Relaxed surfaces of Sr3CaY2MgSn5O18 (P21/m)

Miller indices refer to the conventional cell with roughly a = 7.5 Å, b = 9.4 Å, c = 10.4 Å, beta = 90.1°. A slab's termination, or an adsorbate's site, needn't be the most stable one. Unless it was free, the lattice is the bulk crystal's, which may come from another functional.

A (011) slab (4 Ca, 4 Mg, 72 O, 20 Sn, 12 Sr and 8 Y atoms), relaxed in r2SCAN:
120
Lattice="7.5678 0 0 0.0406 14.1486 0 0 0 28.4158" pbc="T T F"
O 1.962 0.778 7.546
O 1.946 7.554 7.595
Sr 1.912 10.088 7.778
Y 1.902 3.064 7.945
O 0.405 12.324 8.088
O 3.482 12.246 8.184
O 7.403 2.208 8.3
O 0.451 5.047 8.288
O 3.269 5.002 8.34
Sn 3.711 0.079 8.358
Sn 0.097 0.159 8.367
Sn 0.103 7.082 8.445
O 7.267 9.037 8.444
O 5.718 13.798 8.397
O 4.034 2.212 8.519
Sn 3.698 6.985 8.466
Sr 5.783 11.116 8.544
O 4.155 8.997 8.637
Ca 5.863 3.901 8.679
O 5.672 6.381 8.734
O 1.9 2.912 10.111
O 1.911 9.653 10.202
Sr 1.86 12.13 10.168
Y 1.81 5.14 10.278
O 0.392 0.202 10.359
O 3.371 0.23 10.381
O 0.385 7.049 10.462
O 3.358 7.048 10.499
Mg 0.009 2.251 10.738
Sn 3.811 2.291 10.655
Sn 3.779 9.192 10.722
Mg 7.56 9.223 10.679
O 5.675 1.748 10.996
O 4.165 4.391 10.989
O 7.154 4.408 10.971
O 4.221 11.2 11.031
O 7.135 11.243 10.975
Sr 5.739 13.368 11.04
Y 5.726 6.21 11.126
O 5.637 8.469 11.291
Sr 1.812 0.241 12.434
O 1.868 5.005 12.506
Ca 1.759 7.37 12.46
O 1.895 11.848 12.613
O 3.358 2.337 12.714
O 0.392 2.339 12.799
O 3.377 9.234 12.874
O 0.382 9.254 12.928
Sn 7.535 4.318 13.036
Sn 7.539 11.284 12.974
Sn 3.754 4.366 13.059
Sn 3.792 11.306 13.064
O 7.084 6.436 13.217
O 4.226 6.442 13.252
O 4.208 13.33 13.322
O 7.149 13.305 13.321
Sr 5.687 1.345 13.47
O 5.633 3.808 13.538
Y 5.721 8.379 13.552
O 5.665 10.646 13.642
O 1.862 7.131 14.773
Sr 1.8 2.283 14.946
Y 1.806 9.397 14.864
O 1.895 13.969 14.878
O 3.319 4.446 15.094
O 0.378 4.471 15.095
O 0.443 11.34 15.198
O 3.302 11.334 15.164
Sn 3.735 6.471 15.352
Sn 7.556 6.492 15.442
Sn 3.773 13.411 15.357
Sn 7.56 13.459 15.38
O 4.15 8.542 15.542
O 7.145 8.523 15.488
O 7.095 1.288 15.617
O 4.129 1.291 15.702
O 5.632 5.928 15.802
O 5.659 12.772 15.91
Sr 5.675 3.387 15.982
Ca 5.768 10.406 15.956
O 1.89 9.307 17.125
Y 1.801 11.567 17.29
O 1.811 1.88 17.42
Sr 1.788 4.409 17.376
O 0.393 6.533 17.441
O 3.307 6.577 17.385
O 0.373 13.368 17.445
O 3.363 13.385 17.427
Mg 7.478 1.376 17.678
Sn 3.749 8.584 17.694
Mg 7.535 8.553 17.737
Sn 3.675 1.337 17.761
O 4.169 10.728 17.916
O 4.116 3.397 18.035
O 7.142 10.727 17.954
O 7.095 3.425 18.057
Y 5.717 12.637 18.138
Sr 5.667 5.647 18.248
O 5.616 8.124 18.214
O 5.587 0.715 18.305
O 1.856 11.395 19.682
Ca 1.665 13.875 19.737
O 3.373 8.779 19.779
O 3.452 1.416 19.897
Sr 1.744 6.66 19.872
Sn 7.39 3.469 20.049
O 1.81 3.979 20.019
O 0.26 8.739 19.972
Sn 7.424 10.694 19.971
Sn 3.829 10.791 19.95
O 0.084 1.42 20.116
Sn 3.776 3.549 20.058
O 7.077 12.729 20.128
O 4.258 12.774 20.076
O 4.045 5.531 20.232
O 7.122 5.452 20.328
Y 5.585 0.564 20.47
Sr 5.615 7.688 20.638
O 5.581 10.223 20.82
O 5.524 2.849 20.87

A (10-1) slab (4 Ca, 4 Mg, 72 O, 20 Sn, 12 Sr and 8 Y atoms), relaxed in r2SCAN:
120
Lattice="9.5047 0 0 0 12.9036 0 0 0 26.7663" pbc="T T F"
O 0.784 9.403 7.804
O 3.969 9.403 7.804
O 7.129 9.43 7.783
O 5.521 6.703 7.863
O 8.736 6.703 7.863
O 2.376 6.688 7.97
O 2.376 3.515 8.225
O 5.393 3.612 8.221
O 8.864 3.612 8.221
Ca 7.129 5.404 8.573
O 2.376 0.867 8.736
Sn 0.757 2.259 8.735
Sn 3.995 2.259 8.735
Mg 7.129 2.293 8.736
Sn 5.564 8.519 8.701
Sn 8.693 8.519 8.701
O 5.476 0.838 8.761
O 8.781 0.838 8.761
Y 0.733 5.549 8.763
Y 4.019 5.549 8.763
Sn 2.376 8.562 8.755
Sr 7.129 11.727 8.834
Sr 0.818 11.621 8.945
Sr 3.934 11.621 8.945
O 5.582 10.215 9.947
O 8.675 10.215 9.947
O 0.725 7.629 10.035
O 4.027 7.629 10.035
O 2.376 10.15 10.016
O 7.129 7.669 10.064
O 7.129 2.693 10.647
O 2.376 5.166 10.639
O 0.843 2.597 10.711
O 3.909 2.597 10.711
O 5.473 5.246 10.672
O 8.784 5.246 10.672
O 0.723 12.107 11.404
O 4.03 12.107 11.404
O 7.129 12.057 11.433
Sn 7.129 4.39 11.717
Sr 5.566 1.17 11.779
Sr 8.691 1.17 11.779
Sn 0.811 4.357 11.808
Sn 3.941 4.357 11.808
Sr 2.376 1.008 11.889
Y 5.52 7.542 11.879
Y 8.737 7.542 11.879
Ca 2.376 7.687 11.867
Mg 2.376 10.721 11.925
Sn 5.505 10.751 11.9
Sn 8.752 10.751 11.9
O 0.699 9.377 12.434
O 4.053 9.377 12.434
O 7.129 9.366 12.367
O 0.804 6.145 12.828
O 3.948 6.145 12.828
O 7.129 6.164 12.762
O 2.376 3.516 12.915
O 5.534 3.539 12.877
O 8.723 3.539 12.877
O 0.782 0.875 13.889
O 3.971 0.875 13.889
O 7.129 0.898 13.851
O 5.556 11.174 13.938
O 8.701 11.174 13.938
O 2.376 11.154 14.004
O 5.451 7.941 14.332
O 8.806 7.941 14.332
O 2.376 7.952 14.399
Mg 7.129 6.597 14.841
Sr 7.129 3.406 14.878
Sn 0.752 6.568 14.867
Sn 4 6.568 14.867
Ca 7.129 9.631 14.899
Y 0.768 9.776 14.887
Y 3.984 9.776 14.887
Sn 2.376 0.024 15.049
Sn 5.563 0.058 14.958
Sn 8.694 0.058 14.958
Sr 0.814 3.244 14.988
Sr 3.938 3.244 14.988
O 2.376 5.261 15.333
O 5.475 5.211 15.362
O 8.782 5.211 15.362
O 2.376 1.721 16.119
O 5.595 1.817 16.055
O 8.662 1.817 16.055
O 0.721 12.073 16.094
O 4.032 12.073 16.094
O 7.129 12.153 16.127
O 2.376 9.649 16.702
O 5.478 9.689 16.731
O 8.779 9.689 16.731
O 0.83 7.103 16.82
O 3.922 7.103 16.82
O 7.129 7.168 16.75
Sr 5.571 5.697 17.821
Sr 8.686 5.697 17.821
Sr 2.376 5.591 17.933
Mg 2.376 2.121 18.03
Sn 5.51 2.156 18.031
Sn 8.747 2.156 18.031
O 7.129 3.547 18.03
O 0.723 3.577 18.005
O 4.029 3.577 18.005
Sn 7.129 8.757 18.012
Y 5.486 11.769 18.003
Y 8.772 11.769 18.003
Sn 0.812 8.799 18.065
Sn 3.941 8.799 18.065
Ca 2.376 11.914 18.194
O 0.64 0.802 18.545
O 4.112 0.802 18.545
O 7.129 0.9 18.541
O 7.129 10.63 18.796
O 0.769 10.615 18.904
O 3.984 10.615 18.904
O 2.376 7.888 18.984
O 5.536 7.915 18.962
O 8.721 7.915 18.962

A (100) slab (4 Ca, 4 Mg, 72 O, 20 Sn, 12 Sr and 8 Y atoms), relaxed in r2SCAN:
120
Lattice="9.5047 0 0 0 10.4808 0 0 0 31.3674" pbc="T T F"
O 2.376 1.529 7.697
O 5.475 1.409 7.813
O 8.782 1.409 7.813
Mg 7.129 2.472 8.203
Sn 0.764 2.637 8.259
Sn 3.988 2.637 8.259
O 5.332 4.12 8.606
O 8.925 4.12 8.606
O 2.376 4.045 8.665
Ca 7.129 5.261 9.757
Sr 2.376 10.444 9.933
Sr 5.568 0.114 9.963
Sr 8.689 0.114 9.963
O 5.515 6.797 10.013
O 8.742 6.797 10.013
O 0.858 1.816 10.133
O 3.894 1.816 10.133
O 7.129 1.93 10.101
Y 0.751 5.27 10.108
Y 4.001 5.27 10.108
O 2.376 6.754 10.098
O 0.788 9.031 11.299
O 3.964 9.031 11.299
O 7.129 9.037 11.283
O 2.376 3.968 11.546
O 5.465 3.996 11.583
O 8.792 3.996 11.583
Sn 5.568 7.697 11.792
Sn 8.689 7.697 11.792
Sn 7.129 2.674 11.934
Sn 2.376 7.7 11.878
Sn 0.811 2.591 12.001
Sn 3.941 2.591 12.001
O 0.741 6.323 12.347
O 4.012 6.323 12.347
O 2.376 1.263 12.396
O 5.545 1.302 12.35
O 8.712 1.302 12.35
O 7.129 6.328 12.377
O 2.376 8.406 13.717
O 5.577 8.464 13.678
O 8.68 8.464 13.678
O 7.129 3.525 13.801
Sr 0.803 10.28 13.836
Sr 3.95 10.28 13.836
O 0.803 3.466 13.853
O 3.949 3.466 13.853
Y 5.518 5.108 13.853
Y 8.739 5.108 13.853
Ca 2.376 5.217 13.922
Sr 7.129 10.439 13.854
O 7.129 6.337 15.202
O 2.376 1.335 15.342
O 5.492 1.281 15.315
O 8.765 1.281 15.315
O 0.693 6.312 15.269
O 4.059 6.312 15.269
Mg 2.376 7.76 15.649
Sn 5.501 7.769 15.62
Sn 8.756 7.769 15.62
Sn 0.749 2.595 15.747
Sn 4.004 2.595 15.747
Mg 7.129 2.604 15.719
O 7.129 9.028 16.025
O 5.445 4.052 16.098
O 8.812 4.052 16.098
O 0.74 9.083 16.052
O 4.012 9.083 16.052
O 2.376 4.027 16.165
Ca 7.129 5.147 17.445
Sr 5.555 0.084 17.531
Sr 8.702 0.084 17.531
Y 0.766 5.256 17.514
Y 3.986 5.256 17.514
O 5.556 6.898 17.515
O 8.701 6.898 17.515
Sr 2.376 10.405 17.513
O 2.376 6.839 17.566
O 0.825 1.899 17.689
O 3.928 1.899 17.689
O 7.129 1.958 17.65
O 2.376 4.036 18.99
O 5.493 4.041 19.021
O 8.764 4.041 19.021
O 0.793 9.062 19.017
O 3.96 9.062 19.017
O 7.129 9.101 18.972
Sn 2.376 7.689 19.434
Sn 5.564 7.772 19.367
Sn 8.693 7.772 19.367
Sn 7.129 2.664 19.489
Sn 0.816 2.666 19.576
Sn 3.936 2.666 19.576
O 0.712 6.368 19.784
O 4.04 6.368 19.784
O 7.129 6.396 19.822
O 2.376 1.327 20.084
O 5.541 1.332 20.068
O 8.716 1.332 20.068
O 5.611 8.548 21.235
O 8.647 8.548 21.235
O 7.129 3.61 21.269
Y 5.504 5.094 21.26
Y 8.753 5.094 21.26
O 2.376 8.434 21.266
O 0.762 3.567 21.354
O 3.99 3.567 21.354
Sr 0.816 10.25 21.404
Sr 3.937 10.25 21.404
Sr 7.129 10.4 21.434
Ca 2.376 5.102 21.611
O 7.129 6.319 22.702
O 0.58 6.244 22.761
O 4.173 6.244 22.761
Sn 5.516 7.727 23.108
Sn 8.741 7.727 23.108
Mg 2.376 7.892 23.164
O 0.723 8.955 23.555
O 4.03 8.955 23.555
O 7.129 8.835 23.671
